Relaxed crystal structures

Mg30MnVO32 (P4/mmm), relaxed in r2SCAN+U:
{"group": "P4/mmm", "cell": {"a": 8.437, "c": 8.437}, "sites": [["Mg", "1a", 0, 0, 0], ["Mg", "1c", 0.5, 0.5, 0], ["Mg", "2e", 0, 0.5, 0.5], ["Mg", "2f", 0, 0.5, 0], ["Mg", "4j", 0.2501, 0.2501, 0], ["Mg", "4k", 0.2505, 0.2505, 0.5], ["Mg", "8s", 0.251, 0, 0.249], ["Mg", "8t", 0.2496, 0.5, 0.2495], ["Mn", "1b", 0, 0, 0.5], ["V", "1d", 0.5, 0.5, 0.5], ["O", "2g", 0, 0, 0.2433], ["O", "2h", 0.5, 0.5, 0.2454], ["O", "4i", 0, 0.5, 0.2486], ["O", "4l", 0.2507, 0, 0], ["O", "4m", 0.2561, 0, 0.5], ["O", "4n", 0.2498, 0.5, 0], ["O", "4o", 0.2462, 0.5, 0.5], ["O", "8r", 0.25, 0.25, 0.2503]]}

Mn5VO8 (C2/m), relaxed in r2SCAN+U:
{"group": "C2/m", "cell": {"a": 19.6, "b": 6.223, "c": 5.392, "beta": 99.6}, "sites": [["Mn", "2a", 0, 0, 0], ["Mn", "2b", 0, 0.5, 0], ["Mn", "4h", 0, 0.2482, 0.5], ["Mn", "4i", 0.367, 0, 0.2396], ["Mn", "8j", 0.1322, 0.2453, 0.2567], ["V", "4i", 0.2137, 0, 0.8043], ["O", "4i", 0.0551, 0, 0.3227], ["O", "4i", 0.1843, 0, 0.086], ["O", "4i", 0.3055, 0, 0.865], ["O", "4i", 0.4294, 0, 0.6044], ["O", "8j", 0.0571, 0.2761, 0.8953], ["O", "8j", 0.1843, 0.2239, 0.6369]]}

Mn5VO8 (P-1), relaxed in r2SCAN+U:
{"group": "P-1", "cell": {"a": 10.323, "b": 6.229, "c": 5.391, "alpha": 90.38, "beta": 99.25, "gamma": 71.86}, "sites": [["Mn", "1a", 0, 0, 0], ["Mn", "1c", 0, 0.5, 0], ["Mn", "2i", 0.0033, 0.2463, 0.5042], ["Mn", "2i", 0.7311, 0.6341, 0.2428], ["Mn", "2i", 0.2638, 0.1163, 0.2525], ["Mn", "2i", 0.2639, 0.626, 0.2577], ["V", "2i", 0.4276, 0.785, 0.8031], ["O", "2i", 0.111, 0.9448, 0.3249], ["O", "2i", 0.3682, 0.8173, 0.0842], ["O", "2i", 0.6109, 0.6898, 0.8655], ["O", "2i", 0.8589, 0.5674, 0.6051], ["O", "2i", 0.1228, 0.2323, 0.8896], ["O", "2i", 0.105, 0.6877, 0.9018], ["O", "2i", 0.3703, 0.0367, 0.6332], ["O", "2i", 0.3684, 0.5901, 0.6371]]}
